Relaxed structures from a DFT study of Be on In's site at the inversion domain boundary of the type IDB* on (10-10) in InN (P63mc)

They can include metastable forms and reference structures, such as a clean host or a free molecule. Learned potentials proposed many of the starting structures, and made any amorphous part.

A guest at one site (BeIn143N144, charge -1), relaxed in r2SCAN:
288
Lattice="10.6427 0 0 0 11.4441 0 0 0 36.9844" pbc="T T T"
N -0.001 3.54 0.993
N 3.549 3.54 0.993
N 7.096 3.537 1.019
In 0.001 5.711 1.001
In 3.548 5.711 1.001
In 7.096 5.71 1.013
N -0.001 9.264 0.983
N 3.549 9.264 0.983
N 7.096 9.264 0.99
In 3.55 11.437 0.991
In 7.096 11.439 0.997
In 10.641 11.437 0.991
N 1.774 0.678 2
N 5.322 0.683 2.008
N 8.87 0.683 2.008
In 1.774 2.85 2.032
N 1.774 6.405 2.015
N 5.318 6.398 2.027
N 8.873 6.398 2.027
In 1.774 8.575 2.017
In 5.319 8.57 2.021
In 8.872 8.57 2.021
In 5.31 2.854 2.056
In 8.881 2.854 2.056
N 5.292 3.536 4.109
N 8.899 3.536 4.109
N 1.774 3.553 4.058
In 1.774 5.719 4.08
In 5.309 5.708 4.093
In 8.882 5.708 4.093
N 1.774 9.256 4.06
N 5.314 9.262 4.062
N 8.877 9.262 4.062
In 1.774 11.433 4.062
In 5.315 11.439 4.069
In 8.876 11.439 4.069
N 0.003 0.691 5.056
N 3.545 0.691 5.056
N 7.095 0.681 5.07
In 7.095 2.85 5.1
N 0.007 6.388 5.124
N 3.541 6.388 5.124
N 7.095 6.402 5.083
In 0.004 8.562 5.099
In 3.543 8.562 5.099
In 7.095 8.568 5.073
In 0.053 2.858 5.171
In 3.495 2.858 5.171
In 7.095 0.002 7.133
In 0.04 0.076 7.138
In 3.508 0.076 7.138
N 7.095 3.547 7.148
In 7.095 5.713 7.148
N 0.009 9.342 7.117
N 3.538 9.342 7.117
N 7.095 9.273 7.117
In 0.059 5.608 7.184
In 3.488 5.608 7.184
N 0.232 3.444 7.257
N 3.314 3.444 7.257
N 1.774 0.946 8.017
N 5.321 0.683 8.101
N 8.869 0.683 8.101
Be 1.773 2.775 8.086
In 5.24 2.893 8.094
In 8.95 2.893 8.094
N 5.292 6.385 8.101
N 8.899 6.385 8.101
N 1.774 6.46 8.114
In 1.774 8.627 8.099
In 5.3 8.604 8.09
In 8.89 8.605 8.09
N 1.773 2.983 9.982
In 1.773 0.801 10.152
In 5.322 0.686 10.255
In 8.867 0.686 10.255
N 5.321 2.888 10.257
N 8.867 2.888 10.257
In 1.773 6.4 10.255
In 5.314 6.397 10.261
In 8.875 6.397 10.261
N 1.773 8.609 10.261
N 5.313 8.606 10.256
N 8.876 8.606 10.256
In 0.056 3.556 11.135
In 3.49 3.556 11.135
N 0.033 0.036 11.217
N 3.513 0.036 11.217
In 7.095 3.566 11.222
In 0.01 9.314 11.224
In 3.536 9.314 11.224
In 7.094 9.279 11.228
N 7.095 -0.001 11.257
N 0.003 5.725 11.26
N 3.543 5.725 11.26
N 7.094 5.733 11.261
N 0.016 2.892 13.239
N 3.53 2.892 13.239
In 0.011 0.725 13.265
In 3.535 0.725 13.265
In 7.094 0.716 13.294
N 7.094 2.882 13.291
In 0.001 6.438 13.289
In 3.545 6.438 13.289
In 7.094 6.435 13.301
N 0 8.61 13.289
N 3.546 8.61 13.289
N 7.094 8.604 13.299
N 1.773 0.023 14.312
N 5.309 0.025 14.305
N 8.88 0.025 14.305
In 1.773 3.574 14.284
In 5.303 3.568 14.275
In 8.885 3.568 14.275
N 1.773 5.747 14.322
N 5.317 5.741 14.32
N 8.872 5.741 14.32
In 1.773 9.296 14.306
In 5.317 9.296 14.305
In 8.872 9.296 14.305
In 5.316 0.714 16.35
In 8.873 0.714 16.35
N 5.315 2.885 16.345
N 8.874 2.885 16.345
In 1.773 0.714 16.352
N 1.773 2.886 16.351
In 1.773 6.434 16.362
In 5.319 6.431 16.36
In 8.87 6.431 16.36
N 1.773 8.606 16.367
N 5.32 8.605 16.366
N 8.869 8.605 16.366
N 0 0.022 17.39
N 3.546 0.022 17.39
N 7.095 0.024 17.382
In 0 3.571 17.376
In 3.546 3.571 17.376
In 7.095 3.568 17.364
N 0 5.743 17.396
N 3.547 5.743 17.396
N 7.095 5.741 17.392
In 0 9.294 17.385
In 3.547 9.294 17.385
In 7.095 9.294 17.382
In 0 0.708 19.435
In 3.547 0.708 19.435
In 7.095 0.708 19.43
N 0 2.88 19.435
N 3.547 2.88 19.435
N 7.095 2.881 19.427
In 0 6.429 19.44
In 3.547 6.429 19.44
In 7.095 6.428 19.436
N 0 8.602 19.443
N 3.547 8.602 19.443
N 7.095 8.601 19.44
N 1.774 0.018 20.469
N 5.322 0.018 20.467
N 8.867 0.018 20.467
In 1.774 3.567 20.46
In 5.323 3.567 20.456
In 8.867 3.567 20.456
N 1.774 5.739 20.472
N 5.322 5.739 20.471
N 8.868 5.739 20.471
In 1.774 9.29 20.464
In 5.322 9.29 20.463
In 8.868 9.29 20.463
In 1.774 0.701 22.519
In 5.322 0.701 22.517
In 8.868 0.701 22.517
N 1.774 2.874 22.516
N 5.322 2.874 22.514
N 8.868 2.874 22.514
In 1.774 6.423 22.521
In 5.322 6.423 22.52
In 8.869 6.423 22.52
N 1.774 8.596 22.519
N 5.322 8.596 22.518
N 8.869 8.596 22.518
N -0.001 0.013 23.547
N 3.548 0.013 23.547
N 7.095 0.013 23.547
In -0.001 3.565 23.536
In 3.548 3.565 23.535
In 7.095 3.565 23.535
N 0 5.734 23.55
N 3.548 5.734 23.55
N 7.095 5.734 23.55
In 0 9.287 23.538
In 3.548 9.287 23.538
In 7.095 9.287 23.538
In 0 0.692 25.607
In 3.548 0.692 25.607
In 7.095 0.692 25.607
N 0 2.859 25.589
N 3.548 2.859 25.589
N 7.096 2.859 25.589
In 0 6.413 25.609
In 3.548 6.413 25.609
In 7.095 6.414 25.609
N 0 8.581 25.59
N 3.548 8.581 25.59
N 7.096 8.581 25.59
N 1.774 0.017 26.604
N 5.322 0.017 26.604
N 8.869 0.017 26.604
In 1.774 3.53 26.597
In 5.322 3.53 26.597
In 8.869 3.53 26.597
N 1.774 5.739 26.606
N 5.322 5.739 26.606
N 8.869 5.739 26.606
In 1.774 9.253 26.596
In 5.322 9.253 26.596
In 8.869 9.253 26.596
In 1.775 0.028 28.769
In 5.322 0.028 28.769
In 8.87 0.028 28.769
N 1.775 3.541 28.761
N 5.322 3.541 28.76
N 8.87 3.541 28.76
In 1.775 5.749 28.771
In 5.322 5.749 28.771
In 8.87 5.749 28.771
N 1.775 9.264 28.759
N 5.322 9.264 28.759
N 8.87 9.264 28.759
N 0.001 0.7 29.772
N 3.549 0.7 29.772
N 7.096 0.7 29.772
In 0 2.867 29.761
In 3.549 2.867 29.761
In 7.096 2.867 29.76
N 0.001 6.422 29.775
N 3.549 6.422 29.775
N 7.096 6.422 29.775
In 0.001 8.589 29.758
In 3.549 8.589 29.758
In 7.096 8.589 29.758
N -0.001 3.547 31.819
N 3.55 3.547 31.819
N 7.096 3.547 31.817
In 0 5.716 31.831
In 3.549 5.716 31.831
In 7.096 5.716 31.831
N 0 9.269 31.815
N 3.549 9.269 31.815
N 7.096 9.269 31.814
In 0 11.439 31.828
In 3.549 11.439 31.828
In 7.096 11.439 31.827
N 1.775 0.687 32.843
N 5.323 0.687 32.844
N 8.869 0.687 32.844
In 1.775 2.86 32.85
N 1.775 6.408 32.847
N 5.323 6.408 32.85
N 8.869 6.408 32.85
In 1.775 8.581 32.845
In 5.323 8.581 32.846
In 8.869 8.581 32.846
In 5.324 2.86 32.853
In 8.868 2.86 32.853
N 1.775 3.543 34.898
N 5.326 3.543 34.902
N 8.865 3.543 34.902
In 1.775 5.715 34.905
In 5.324 5.715 34.908
In 8.868 5.715 34.908
N 1.775 9.266 34.891
N 5.324 9.266 34.893
N 8.868 9.266 34.893
In 1.775 11.438 34.9
In 5.324 11.439 34.901
In 8.868 11.439 34.901
N 0 0.683 35.917
N 3.549 0.683 35.917
N 7.096 0.684 35.922
In -0.001 2.855 35.935
In 3.55 2.855 35.935
N 0.001 6.404 35.925
N 3.549 6.404 35.925
N 7.096 6.402 35.935
In 0 8.576 35.926
In 3.549 8.576 35.926
In 7.096 8.575 35.932
In 7.096 2.856 35.951

A guest at one site (BeIn143N144, charge -1), relaxed in r2SCAN:
288
Lattice="10.6427 0 0 0 11.4441 0 0 0 36.9844" pbc="T T T"
In 0 0.014 1.019
In 3.531 0.015 1.028
In 7.112 0.015 1.028
N 0 3.564 0.984
N 3.541 3.562 0.99
N 7.102 3.562 0.99
In 0 5.736 0.993
In 3.543 5.735 0.997
In 7.1 5.735 0.997
N 0 9.286 0.987
N 3.542 9.287 0.99
N 7.101 9.287 0.99
N 5.321 0.702 2.017
In 1.767 2.872 2.031
In 5.321 2.871 2.014
In 8.876 2.872 2.031
N 1.771 6.427 2.011
N 5.321 6.43 2.001
N 8.872 6.427 2.011
In 1.769 8.602 2.034
In 5.321 8.602 2.017
In 8.874 8.602 2.034
N 1.759 0.7 2.065
N 8.884 0.7 2.065
N 5.321 3.579 4.05
In 5.322 0.017 4.082
N 1.747 3.567 4.07
N 8.896 3.567 4.07
In 1.751 5.746 4.075
In 5.321 5.748 4.062
In 8.892 5.746 4.075
N 1.775 9.3 4.064
N 5.321 9.288 4.059
N 8.868 9.3 4.064
In 1.722 0.027 4.159
In 8.921 0.027 4.159
N 3.549 0.721 5.073
N 7.094 0.721 5.073
In 0 2.785 5.116
In 3.543 2.883 5.064
In 7.099 2.883 5.064
N 3.543 6.427 5.069
N 7.1 6.427 5.069
N 0 6.499 5.079
In 3.543 8.598 5.081
In 7.1 8.598 5.081
In 0 8.686 5.143
N 0 0.621 5.336
In 3.47 0.035 7.131
In 7.173 0.035 7.132
N 0 3.629 7.1
N 3.522 3.571 7.118
N 7.121 3.571 7.118
In 3.523 5.745 7.133
In 7.12 5.745 7.133
In 0 5.768 7.12
N 3.549 9.313 7.119
N 7.094 9.313 7.119
N 0 9.591 7.114
Be 0 11.427 7.124
N 1.547 0.586 7.977
N 9.096 0.587 7.977
In 1.724 2.791 8.038
In 8.919 2.792 8.038
N 5.322 0.686 8.074
In 5.321 2.895 8.08
N 5.321 6.41 8.095
N 1.762 6.51 8.077
N 8.881 6.51 8.077
In 5.321 8.628 8.099
In 1.715 8.744 8.088
In 8.928 8.744 8.088
In 1.729 0.598 10.149
In 8.914 0.598 10.148
In 5.321 0.666 10.231
N 1.769 2.817 10.213
N 8.874 2.817 10.213
N 5.321 2.875 10.247
In 1.769 6.42 10.224
In 5.321 6.374 10.249
In 8.874 6.419 10.224
N 1.767 8.619 10.259
N 5.321 8.58 10.266
N 8.876 8.619 10.259
In 0 3.524 11.189
In 3.524 3.529 11.199
In 7.119 3.529 11.199
N 0 5.701 11.23
N 3.532 5.703 11.237
N 7.111 5.703 11.237
In 3.549 9.274 11.234
In 7.094 9.274 11.234
N 3.527 11.438 11.211
N 7.116 11.438 11.211
In 0 9.27 11.263
N 0 11.423 11.263
In 0 0.701 13.282
In 3.536 0.692 13.26
In 7.107 0.692 13.26
N 0 2.869 13.276
N 3.543 2.86 13.277
N 7.1 2.86 13.277
In 0 6.396 13.28
In 3.544 6.408 13.281
In 7.099 6.408 13.281
N 0 8.564 13.316
N 3.546 8.579 13.298
N 7.097 8.579 13.298
N 5.322 0.003 14.29
In 1.773 3.546 14.298
In 5.321 3.543 14.287
In 8.869 3.546 14.298
N 1.774 5.717 14.317
N 5.321 5.718 14.308
N 8.868 5.717 14.317
In 1.774 9.269 14.314
In 5.321 9.273 14.305
In 8.869 9.269 14.314
N 1.774 11.442 14.313
N 8.869 11.442 14.313
In 5.321 0.69 16.34
In 1.775 0.69 16.355
In 8.868 0.69 16.355
N 1.773 2.862 16.362
N 5.321 2.863 16.353
N 8.869 2.862 16.362
In 1.774 6.412 16.359
In 5.321 6.411 16.352
In 8.869 6.412 16.359
N 1.775 8.583 16.374
N 5.321 8.584 16.366
N 8.868 8.583 16.374
N 0 0.003 17.392
N 3.552 0.003 17.388
N 7.091 0.003 17.388
In 0 3.551 17.383
In 3.549 3.551 17.379
In 7.093 3.551 17.379
N 0 5.723 17.394
N 3.549 5.723 17.391
N 7.094 5.723 17.391
In 0 9.274 17.39
In 3.55 9.274 17.388
In 7.093 9.274 17.388
In 0 0.692 19.437
In 3.549 0.692 19.434
In 7.093 0.692 19.434
N 0 2.864 19.441
N 3.548 2.865 19.438
N 7.094 2.865 19.438
In 0 6.414 19.439
In 3.548 6.413 19.437
In 7.094 6.413 19.437
N 0 8.586 19.447
N 3.548 8.586 19.445
N 7.094 8.586 19.445
N 1.775 0.005 20.47
N 5.321 0.004 20.471
N 8.867 0.005 20.47
In 1.775 3.554 20.463
In 5.321 3.554 20.463
In 8.868 3.554 20.463
N 1.775 5.726 20.472
N 5.321 5.726 20.472
N 8.868 5.726 20.472
In 1.775 9.276 20.467
In 5.321 9.276 20.467
In 8.868 9.276 20.467
In 1.774 0.691 22.52
In 5.321 0.692 22.521
In 8.868 0.691 22.52
N 1.774 2.864 22.519
N 5.321 2.865 22.519
N 8.869 2.864 22.519
In 1.774 6.413 22.521
In 5.321 6.413 22.521
In 8.869 6.413 22.521
N 1.774 8.586 22.522
N 5.321 8.586 22.523
N 8.869 8.586 22.522
In 0 3.557 23.539
In 3.548 3.557 23.539
In 7.095 3.557 23.539
In 0 9.28 23.541
In 3.548 9.28 23.542
In 7.095 9.28 23.542
N 0 0.005 23.55
N 3.548 0.005 23.551
N 7.095 0.005 23.551
N 0 5.727 23.55
N 3.548 5.727 23.551
N 7.095 5.727 23.551
In 0 0.688 25.61
In 3.548 0.688 25.611
In 7.095 0.688 25.611
N 0 2.855 25.592
N 3.548 2.855 25.593
N 7.095 2.855 25.593
In 0 6.41 25.61
In 3.548 6.41 25.61
In 7.095 6.41 25.61
N 0 8.577 25.594
N 3.548 8.577 25.595
N 7.095 8.577 25.595
N 1.774 0.015 26.608
N 5.321 0.015 26.608
N 8.869 0.015 26.608
In 1.774 3.528 26.599
In 5.321 3.528 26.599
In 8.869 3.528 26.599
N 1.774 5.736 26.606
N 5.321 5.736 26.606
N 8.869 5.736 26.606
In 1.774 9.25 26.601
In 5.321 9.25 26.601
In 8.869 9.25 26.601
In 1.774 0.029 28.775
In 5.321 0.029 28.775
In 8.868 0.029 28.775
N 1.774 3.542 28.761
N 5.321 3.542 28.761
N 8.868 3.542 28.761
In 1.774 5.751 28.771
In 5.321 5.751 28.771
In 8.869 5.751 28.771
N 1.774 9.265 28.763
N 5.321 9.265 28.763
N 8.868 9.265 28.763
N 0 0.703 29.777
N 3.548 0.702 29.779
N 7.095 0.702 29.779
In 0 2.87 29.761
In 3.548 2.869 29.763
In 7.095 2.869 29.763
N 0 6.425 29.772
N 3.548 6.425 29.774
N 7.095 6.425 29.774
In 0 8.592 29.762
In 3.548 8.592 29.764
In 7.095 8.592 29.764
In 0 0.002 31.835
In 3.549 0.002 31.838
In 7.094 0.002 31.838
N 0 3.555 31.816
N 3.549 3.554 31.818
N 7.094 3.554 31.818
In 0 5.724 31.83
In 3.548 5.724 31.831
In 7.094 5.724 31.831
N 0 9.277 31.817
N 3.548 9.277 31.818
N 7.094 9.277 31.818
In 1.774 2.868 32.849
In 8.869 2.868 32.849
N 1.774 6.419 32.844
N 5.321 6.419 32.847
N 8.869 6.419 32.844
In 1.774 8.592 32.85
In 8.869 8.592 32.85
N 1.774 0.696 32.852
N 5.321 0.695 32.861
N 8.869 0.696 32.852
In 5.321 2.868 32.854
In 5.321 8.592 32.854
In 1.773 0.008 34.914
In 5.321 0.009 34.926
In 8.87 0.008 34.914
N 1.774 3.558 34.894
N 5.321 3.557 34.9
N 8.869 3.558 34.894
In 1.774 5.73 34.903
In 5.321 5.73 34.907
In 8.869 5.73 34.903
N 1.773 9.281 34.894
N 5.321 9.282 34.899
N 8.869 9.281 34.894
N 0 0.697 35.937
N 3.542 0.697 35.943
N 7.101 0.697 35.943
In 0 2.87 35.931
In 3.545 2.869 35.934
In 7.098 2.869 35.934
N 0 6.422 35.918
N 3.546 6.422 35.921
N 7.096 6.422 35.921
In 0 8.595 35.932
In 3.546 8.596 35.934
In 7.097 8.596 35.934

A guest at one site (BeIn143N144, charge -1), relaxed in r2SCAN:
288
Lattice="10.6427 0 0 0 11.4441 0 0 0 36.9844" pbc="T T T"
In 0 0.007 0.99
In 3.537 0.012 1.003
In 7.105 0.012 1.003
N 0 3.572 0.985
N 3.517 3.552 1.034
N 7.125 3.553 1.034
In 0 5.738 0.999
In 3.535 5.725 1.012
In 7.107 5.725 1.012
N 0 9.276 0.984
N 3.541 9.28 0.988
N 7.101 9.28 0.988
N 1.766 0.708 1.998
N 5.321 0.698 1.999
N 8.876 0.708 1.998
In 5.321 2.87 2.03
N 1.768 6.416 2.037
N 5.321 6.42 2.004
N 8.874 6.416 2.037
In 1.769 8.594 2.034
In 5.321 8.59 2.007
In 8.873 8.594 2.034
In 1.722 2.879 2.101
In 8.92 2.879 2.101
In 5.321 0.016 4.055
In 1.716 0.106 4.081
In 8.925 0.106 4.081
N 5.321 3.552 4.077
In 1.724 5.635 4.082
In 8.918 5.635 4.082
In 5.321 5.725 4.061
N 5.321 9.28 4.051
N 1.762 9.355 4.053
N 8.88 9.355 4.053
N 1.553 3.465 4.184
N 9.089 3.465 4.184
In 3.471 2.879 5.049
In 7.171 2.879 5.049
N 3.522 6.41 5.047
N 7.12 6.41 5.047
In 0 8.604 5.049
In 3.525 8.586 5.039
In 7.117 8.586 5.039
N 3.548 0.709 5.058
N 7.094 0.709 5.058
N -0.001 0.989 5.054
Be -0.001 2.84 5.059
N 0 6.466 5.061
N -0.001 3.473 6.826
In -0.001 0.094 7.028
In 3.546 0.005 7.1
In 7.096 0.005 7.1
N 3.547 3.575 7.101
N 7.095 3.575 7.101
In 0 5.637 7.051
In 3.539 5.734 7.109
In 7.103 5.734 7.109
N 3.542 9.282 7.095
N 7.1 9.282 7.095
N 0 9.356 7.08
In 1.719 2.883 7.986
In 8.923 2.883 7.986
N 1.773 0.681 8.082
N 5.321 0.674 8.097
N 8.868 0.681 8.082
In 5.321 2.884 8.069
N 1.743 6.4 8.078
N 5.321 6.411 8.095
N 8.898 6.4 8.078
In 1.749 8.617 8.068
In 5.321 8.614 8.081
In 8.892 8.617 8.068
In 1.769 0.689 10.225
In 5.321 0.669 10.248
In 8.873 0.689 10.225
N 1.759 2.896 10.188
N 5.321 2.874 10.243
N 8.882 2.896 10.188
In 1.766 6.386 10.231
In 5.321 6.392 10.249
In 8.875 6.386 10.231
N 1.77 8.593 10.24
N 8.872 8.593 10.24
N 5.321 8.601 10.252
N -0.001 0.004 11.246
N 3.537 0.001 11.248
N 7.104 0.001 11.248
In -0.001 3.552 11.21
In 3.533 3.55 11.198
In 7.108 3.55 11.198
N 3.542 5.718 11.248
N 7.1 5.718 11.248
In -0.001 9.281 11.223
In 3.54 9.278 11.223
In 7.102 9.278 11.223
N -0.001 5.718 11.256
In -0.001 0.702 13.289
In 3.544 0.704 13.289
In 7.098 0.704 13.289
N -0.001 2.87 13.283
N 3.541 2.873 13.276
N 7.1 2.873 13.276
In -0.001 6.426 13.293
In 3.544 6.422 13.289
In 7.097 6.422 13.289
N -0.001 8.596 13.293
N 3.545 8.592 13.292
N 7.096 8.592 13.292
N 1.772 0.009 14.321
N 5.321 0.01 14.316
N 8.869 0.009 14.321
In 1.772 3.559 14.303
In 5.321 3.557 14.291
In 8.869 3.559 14.303
N 1.773 5.731 14.322
N 5.321 5.73 14.316
N 8.869 5.731 14.322
In 1.773 9.281 14.311
In 5.321 9.28 14.306
In 8.869 9.281 14.311
In 1.773 0.7 16.365
In 5.321 0.7 16.361
In 8.869 0.7 16.365
N 1.773 2.872 16.365
N 5.321 2.873 16.357
N 8.869 2.872 16.365
In 1.773 6.421 16.366
In 5.321 6.42 16.361
In 8.868 6.421 16.366
N 1.773 8.593 16.37
N 5.321 8.593 16.367
N 8.869 8.593 16.37
N -0.001 0.01 17.399
N 3.548 0.011 17.397
N 7.094 0.011 17.397
In -0.001 3.56 17.389
In 3.549 3.559 17.385
In 7.093 3.559 17.385
N -0.001 5.732 17.399
N 3.548 5.732 17.397
N 7.093 5.732 17.397
In -0.001 9.282 17.392
In 3.548 9.282 17.39
In 7.094 9.282 17.39
In -0.001 0.698 19.446
In 3.547 0.698 19.444
In 7.094 0.698 19.444
N -0.001 2.871 19.445
N 3.548 2.871 19.443
N 7.094 2.871 19.443
In -0.001 6.42 19.446
In 3.548 6.42 19.444
In 7.094 6.42 19.444
N -0.001 8.592 19.448
N 3.547 8.592 19.446
N 7.094 8.592 19.446
N 1.774 0.009 20.476
N 5.321 0.009 20.476
N 8.868 0.009 20.476
In 1.774 3.559 20.47
In 5.321 3.559 20.47
In 8.868 3.559 20.47
N 1.774 5.731 20.476
N 5.321 5.731 20.477
N 8.868 5.731 20.476
In 1.774 9.281 20.471
In 5.321 9.281 20.471
In 8.868 9.281 20.471
In 1.773 0.694 22.528
In 5.321 0.694 22.527
In 8.868 0.694 22.528
N 1.773 2.867 22.524
N 5.321 2.867 22.523
N 8.868 2.867 22.524
In 1.773 6.415 22.528
In 5.321 6.415 22.528
In 8.868 6.415 22.528
N 1.773 8.589 22.524
N 5.321 8.589 22.524
N 8.868 8.589 22.524
In 0 3.559 23.546
In 3.547 3.559 23.546
In 7.095 3.559 23.546
In 0 9.281 23.546
In 3.547 9.281 23.546
In 7.095 9.281 23.546
N -0.001 0.006 23.554
N 3.547 0.006 23.554
N 7.095 0.006 23.554
N 0 5.728 23.555
N 3.547 5.728 23.555
N 7.095 5.728 23.555
In 0 0.687 25.616
In 3.547 0.687 25.616
In 7.095 0.687 25.616
N 0 2.854 25.598
N 3.547 2.854 25.597
N 7.095 2.854 25.597
In 0 6.408 25.617
In 3.547 6.408 25.617
In 7.095 6.408 25.617
N 0 8.575 25.597
N 3.547 8.575 25.596
N 7.095 8.575 25.596
N 1.773 0.012 26.61
N 5.321 0.012 26.609
N 8.868 0.012 26.61
In 1.774 3.525 26.608
In 5.321 3.525 26.607
In 8.868 3.525 26.608
N 1.774 5.734 26.612
N 5.321 5.734 26.611
N 8.868 5.734 26.612
In 1.774 9.248 26.605
In 5.321 9.248 26.605
In 8.868 9.248 26.605
In 1.774 0.027 28.777
In 5.321 0.026 28.776
In 8.868 0.027 28.777
N 1.775 3.539 28.769
N 5.321 3.54 28.767
N 8.867 3.539 28.769
In 1.774 5.748 28.779
In 5.321 5.748 28.779
In 8.868 5.748 28.779
N 1.774 9.262 28.765
N 5.321 9.262 28.764
N 8.868 9.262 28.765
N 0 0.7 29.776
N 3.548 0.7 29.777
N 7.094 0.7 29.777
In 0 2.867 29.77
In 3.549 2.867 29.773
In 7.093 2.867 29.773
N 0 6.422 29.778
N 3.548 6.422 29.78
N 7.094 6.422 29.78
In 0 8.589 29.765
In 3.548 8.589 29.767
In 7.094 8.589 29.767
In 0 -0.001 31.834
In 3.549 -0.001 31.836
In 7.093 -0.001 31.836
N 0 3.551 31.824
N 3.552 3.551 31.828
N 7.09 3.551 31.828
In 0 5.72 31.837
In 3.549 5.72 31.84
In 7.093 5.72 31.84
N 0 9.274 31.818
N 3.549 9.274 31.82
N 7.093 9.274 31.82
N 1.774 0.693 32.845
N 8.868 0.693 32.845
N 1.774 6.414 32.849
N 8.868 6.414 32.849
N 5.321 0.694 32.853
In 1.775 2.865 32.86
In 5.321 2.867 32.876
In 8.867 2.865 32.859
N 5.321 6.413 32.858
In 1.774 8.587 32.851
In 5.321 8.587 32.857
In 8.868 8.587 32.851
In 1.775 0.006 34.905
In 5.321 0.007 34.915
In 8.867 0.006 34.905
N 5.321 3.549 34.928
N 1.775 3.553 34.903
N 8.867 3.553 34.903
In 1.773 5.724 34.91
In 5.321 5.722 34.921
In 8.869 5.724 34.91
N 1.775 9.278 34.893
N 5.321 9.277 34.9
N 8.867 9.278 34.893
N 0 0.694 35.915
N 3.545 0.697 35.925
N 7.097 0.697 35.925
In 0 2.867 35.944
N 0 6.421 35.921
N 3.544 6.414 35.932
N 7.098 6.414 35.932
In 0 8.591 35.928
In 3.545 8.587 35.933
In 7.097 8.587 35.933
In 3.536 2.869 35.967
In 7.106 2.869 35.967
